Relaxed structures from a DFT study of H2O adsorbed on α-quartz SiO2(10-10) with 7.6 vicinal silanols per nm²

They can include metastable forms and reference structures, such as a clean host or a free molecule. Learned potentials proposed many of the starting structures, and made any amorphous part.

A slab (H22O71Si30), relaxed in r2SCAN+rVV10 with the first 50 atoms held:
123
Lattice="11.1211 0 0 0.9374 11.7659 0 0 0 26" pbc="T T F"
O 2.27 1.44 5
O 9.13 3.794 5
O 4.869 6.147 5
O 11.729 8.5 5
O 7.468 10.853 5
H 1.326 1.627 5.058
H 8.186 3.98 5.058
H 3.925 6.333 5.058
H 10.785 8.686 5.058
H 6.524 11.04 5.058
H 9.507 0.821 5.15
H 5.245 3.174 5.15
H 0.985 5.527 5.15
H 7.845 7.88 5.15
H 3.584 10.234 5.15
O 10.154 1.363 5.607
O 5.894 3.716 5.607
O 1.633 6.069 5.607
O 8.493 8.422 5.607
O 4.232 10.776 5.607
Si 2.844 0.477 6.166
Si 9.704 2.83 6.166
Si 5.443 5.183 6.166
Si 1.182 7.536 6.166
Si 8.042 9.889 6.166
O 4.239 1.069 6.729
O 11.099 3.422 6.729
O 6.838 5.776 6.729
O 2.577 8.129 6.729
O 9.437 10.482 6.729
O 1.736 0.404 7.335
O 8.596 2.757 7.335
O 4.335 5.111 7.335
O 11.195 7.464 7.335
O 6.935 9.817 7.335
O 6.589 1.14 7.897
O 2.328 3.493 7.897
O 9.188 5.846 7.897
O 4.928 8.199 7.897
O 11.788 10.553 7.897
Si 5.005 1.33 8.123
Si 0.744 3.684 8.123
Si 7.604 6.037 8.123
Si 3.343 8.39 8.123
Si 10.203 10.743 8.123
Si 8.002 1.723 8.425
Si 3.741 4.076 8.425
Si 10.601 6.429 8.425
Si 6.34 8.782 8.425
Si 2.079 11.135 8.425
O 9.007 0.483 8.652
O 4.744 2.836 8.65
O 0.482 5.188 8.654
O 7.342 7.541 8.652
O 3.082 9.895 8.65
O 4.457 0.287 9.233
O 11.318 2.631 9.211
O 7.051 4.991 9.225
O 2.799 7.344 9.223
O 9.614 9.687 9.193
O 0.954 0.154 9.82
O 7.803 2.505 9.818
O 3.555 4.869 9.817
O 10.387 7.212 9.815
O 6.129 9.565 9.818
Si 0.666 1.638 10.388
Si 7.471 3.974 10.404
Si 3.209 6.335 10.409
Si 10.018 8.68 10.383
Si 5.821 11.037 10.415
O 2.024 2.214 11.062
O 8.802 4.536 11.135
O 11.329 9.28 11.11
O 7.162 11.598 11.123
O 4.515 6.906 11.182
O 6.224 3.846 11.422
O 1.929 6.209 11.385
O 8.761 8.543 11.382
O 10.586 1.567 11.453
O 4.588 10.919 11.454
O 2.592 9.305 12.22
O 9.551 11.763 12.218
O 4.303 2.279 12.418
O 11.148 4.645 12.399
O 6.855 7.036 12.447
Si 7.031 0.181 12.48
Si 2.719 2.562 12.477
Si 9.558 4.891 12.516
Si 1.023 9.591 12.46
Si 10.046 0.614 12.644
Si 5.264 7.256 12.573
Si 5.764 2.939 12.685
Si 1.48 5.321 12.661
Si 8.33 7.674 12.684
Si 4 9.998 12.65
O 6.799 1.724 12.901
O 2.533 4.113 12.857
O 9.354 6.443 12.88
O 11.999 11.146 12.866
O 5.024 8.799 12.981
O 2.078 1.629 13.664
O 9.007 3.933 13.722
O 11.617 8.635 13.678
O 7.512 10.976 13.688
O 4.729 6.266 13.76
H 2.482 0.002 13.879
H 1.152 1.766 13.924
O 10.108 1.459 14.022
H 9.679 2.338 14.021
O 5.882 3.819 14.038
H 8.077 4.003 13.99
H 5.45 4.699 14.039
O 1.629 6.204 14.006
H 3.795 6.316 14.018
H 1.203 7.087 14.006
O 8.534 8.571 14.007
H 10.687 8.697 13.954
H 8.134 9.475 13.992
O 3.834 10.883 13.996
H 6.946 11.351 14.431
H 5.097 11.465 15.141
O 4.988 0.032 15.539
H 4.869 0.979 15.66

A slab (H22O71Si30), relaxed in r2SCAN+rVV10 with the first 50 atoms held:
123
Lattice="11.1211 0 0 0.9374 11.7659 0 0 0 26" pbc="T T F"
O 2.27 1.44 5
O 9.13 3.794 5
O 4.869 6.147 5
O 11.729 8.5 5
O 7.468 10.853 5
H 1.326 1.627 5.058
H 8.186 3.98 5.058
H 3.925 6.333 5.058
H 10.785 8.686 5.058
H 6.524 11.04 5.058
H 9.507 0.821 5.15
H 5.245 3.174 5.15
H 0.985 5.527 5.15
H 7.845 7.88 5.15
H 3.584 10.234 5.15
O 10.154 1.363 5.607
O 5.894 3.716 5.607
O 1.633 6.069 5.607
O 8.493 8.422 5.607
O 4.232 10.776 5.607
Si 2.844 0.477 6.166
Si 9.704 2.83 6.166
Si 5.443 5.183 6.166
Si 1.182 7.536 6.166
Si 8.042 9.889 6.166
O 4.239 1.069 6.729
O 11.099 3.422 6.729
O 6.838 5.776 6.729
O 2.577 8.129 6.729
O 9.437 10.482 6.729
O 1.736 0.404 7.335
O 8.596 2.757 7.335
O 4.335 5.111 7.335
O 11.195 7.464 7.335
O 6.935 9.817 7.335
O 6.589 1.14 7.897
O 2.328 3.493 7.897
O 9.188 5.846 7.897
O 4.928 8.199 7.897
O 11.788 10.553 7.897
Si 5.005 1.33 8.123
Si 0.744 3.684 8.123
Si 7.604 6.037 8.123
Si 3.343 8.39 8.123
Si 10.203 10.743 8.123
Si 8.002 1.723 8.425
Si 3.741 4.076 8.425
Si 10.601 6.429 8.425
Si 6.34 8.782 8.425
Si 2.079 11.135 8.425
O 4.744 2.836 8.65
O 9.007 0.483 8.652
O 0.482 5.188 8.653
O 7.342 7.542 8.653
O 3.082 9.895 8.65
O 4.455 0.286 9.231
O 11.322 2.631 9.214
O 7.051 4.99 9.224
O 2.797 7.346 9.224
O 9.613 9.687 9.193
O 0.957 0.154 9.821
O 7.805 2.505 9.818
O 3.555 4.87 9.817
O 10.386 7.212 9.815
O 6.128 9.566 9.818
Si 0.675 1.64 10.39
Si 7.465 3.971 10.403
Si 3.204 6.334 10.41
Si 10.015 8.679 10.382
Si 5.817 11.038 10.415
O 2.036 2.215 11.061
O 8.793 4.534 11.14
O 11.324 9.278 11.112
O 7.153 11.601 11.128
O 4.507 6.907 11.187
O 6.212 3.837 11.41
O 1.923 6.201 11.383
O 8.758 8.539 11.381
O 10.598 1.569 11.458
O 4.58 10.92 11.451
O 8.614 0.001 12.203
O 2.585 9.305 12.223
O 4.306 2.287 12.438
O 11.139 4.641 12.403
Si 7.033 0.188 12.478
Si 2.721 2.559 12.485
Si 9.549 4.885 12.522
O 6.848 7.038 12.451
Si 1.016 9.592 12.463
Si 10.044 0.616 12.642
Si 5.257 7.259 12.575
Si 3.994 10 12.646
Si 5.769 2.944 12.693
Si 1.472 5.316 12.662
Si 8.327 7.67 12.682
O 6.806 1.729 12.898
O 2.523 4.109 12.866
O 9.348 6.439 12.883
O 11.991 11.144 12.87
O 5.02 8.804 12.982
O 2.069 1.614 13.654
O 8.995 3.932 13.729
O 11.611 8.636 13.682
O 7.535 10.97 13.684
O 4.723 6.276 13.768
H 2.507 0.016 13.893
H 1.146 1.757 13.92
H 10.677 8.689 13.946
O 10.091 1.456 14.023
H 9.662 2.336 14.021
O 5.929 3.847 14.025
H 8.059 3.994 13.983
H 5.479 4.717 14.035
O 1.622 6.205 14.003
H 3.784 6.307 14.01
H 1.196 7.089 13.999
O 8.534 8.571 14.005
H 8.152 9.483 13.965
O 3.832 10.882 13.997
H 6.943 11.276 14.436
H 5.082 11.271 15.15
O 5.899 11.635 15.551
H 6.012 11.193 16.396

A slab (H22O71Si30), relaxed in r2SCAN+rVV10 with the first 50 atoms held:
123
Lattice="11.1211 0 0 0.9374 11.7659 0 0 0 26" pbc="T T F"
O 2.27 1.44 5
O 9.13 3.794 5
O 4.869 6.147 5
O 11.729 8.5 5
O 7.468 10.853 5
H 1.326 1.627 5.058
H 8.186 3.98 5.058
H 3.925 6.333 5.058
H 10.785 8.686 5.058
H 6.524 11.04 5.058
H 9.507 0.821 5.15
H 5.245 3.174 5.15
H 0.985 5.527 5.15
H 7.845 7.88 5.15
H 3.584 10.234 5.15
O 10.154 1.363 5.607
O 5.894 3.716 5.607
O 1.633 6.069 5.607
O 8.493 8.422 5.607
O 4.232 10.776 5.607
Si 2.844 0.477 6.166
Si 9.704 2.83 6.166
Si 5.443 5.183 6.166
Si 1.182 7.536 6.166
Si 8.042 9.889 6.166
O 4.239 1.069 6.729
O 11.099 3.422 6.729
O 6.838 5.776 6.729
O 2.577 8.129 6.729
O 9.437 10.482 6.729
O 1.736 0.404 7.335
O 8.596 2.757 7.335
O 4.335 5.111 7.335
O 11.195 7.464 7.335
O 6.935 9.817 7.335
O 6.589 1.14 7.897
O 2.328 3.493 7.897
O 9.188 5.846 7.897
O 4.928 8.199 7.897
O 11.788 10.553 7.897
Si 5.005 1.33 8.123
Si 0.744 3.684 8.123
Si 7.604 6.037 8.123
Si 3.343 8.39 8.123
Si 10.203 10.743 8.123
Si 8.002 1.723 8.425
Si 3.741 4.076 8.425
Si 10.601 6.429 8.425
Si 6.34 8.782 8.425
Si 2.079 11.135 8.425
O 0.483 5.189 8.65
O 9.004 0.481 8.654
O 4.743 2.835 8.652
O 7.346 7.543 8.653
O 3.083 9.896 8.651
O 4.453 0.284 9.225
O 11.32 2.639 9.223
O 7.015 4.981 9.193
O 2.795 7.346 9.232
O 9.656 9.689 9.211
O 0.956 0.163 9.817
O 7.788 2.506 9.814
O 3.53 4.859 9.818
O 10.414 7.213 9.82
O 6.141 9.565 9.818
Si 0.61 1.629 10.409
Si 7.419 3.974 10.382
Si 3.222 6.331 10.415
Si 10.126 8.698 10.388
Si 5.81 11.033 10.404
O 8.73 4.574 11.109
O 4.563 6.893 11.122
O 11.484 9.273 11.062
O 7.141 11.595 11.134
O 1.917 2.199 11.181
O 10.451 1.503 11.385
O 6.162 3.837 11.382
O 4.563 10.905 11.423
O 1.989 6.213 11.454
O 8.925 8.627 11.453
O 11.114 4.599 12.219
O 6.952 7.057 12.217
O 4.256 2.33 12.447
O 2.642 9.338 12.418
O 9.487 11.704 12.398
Si 6.96 0.184 12.516
Si 9.545 4.885 12.46
Si 5.37 7.241 12.479
Si 1.058 9.622 12.477
Si 2.665 2.55 12.572
Si 1.401 5.291 12.65
Si 8.385 7.674 12.644
Si 10.002 0.615 12.661
Si 5.732 2.968 12.684
Si 4.103 9.998 12.686
O 6.755 1.736 12.879
O 9.4 6.439 12.866
O 5.137 8.784 12.901
O 11.992 11.173 12.857
O 2.424 4.092 12.98
O 9.019 3.928 13.677
O 4.913 6.269 13.687
O 11.538 8.688 13.664
O 7.346 10.992 13.722
O 2.13 1.559 13.759
H 0.821 7.061 13.88
H 10.612 8.825 13.924
O 10.151 1.497 14.006
H 1.196 1.609 14.017
H 9.725 2.381 14.006
O 5.936 3.864 14.007
H 8.089 3.99 13.953
H 5.537 4.768 13.991
O 1.234 6.176 13.996
O 8.446 8.518 14.022
H 8.017 9.398 14.021
O 4.221 10.878 14.039
H 6.416 11.063 13.99
H 3.789 11.759 14.039
H 4.346 6.64 14.431
H 2.498 6.747 15.143
O 3.327 7.079 15.542
H 3.206 8.024 15.67
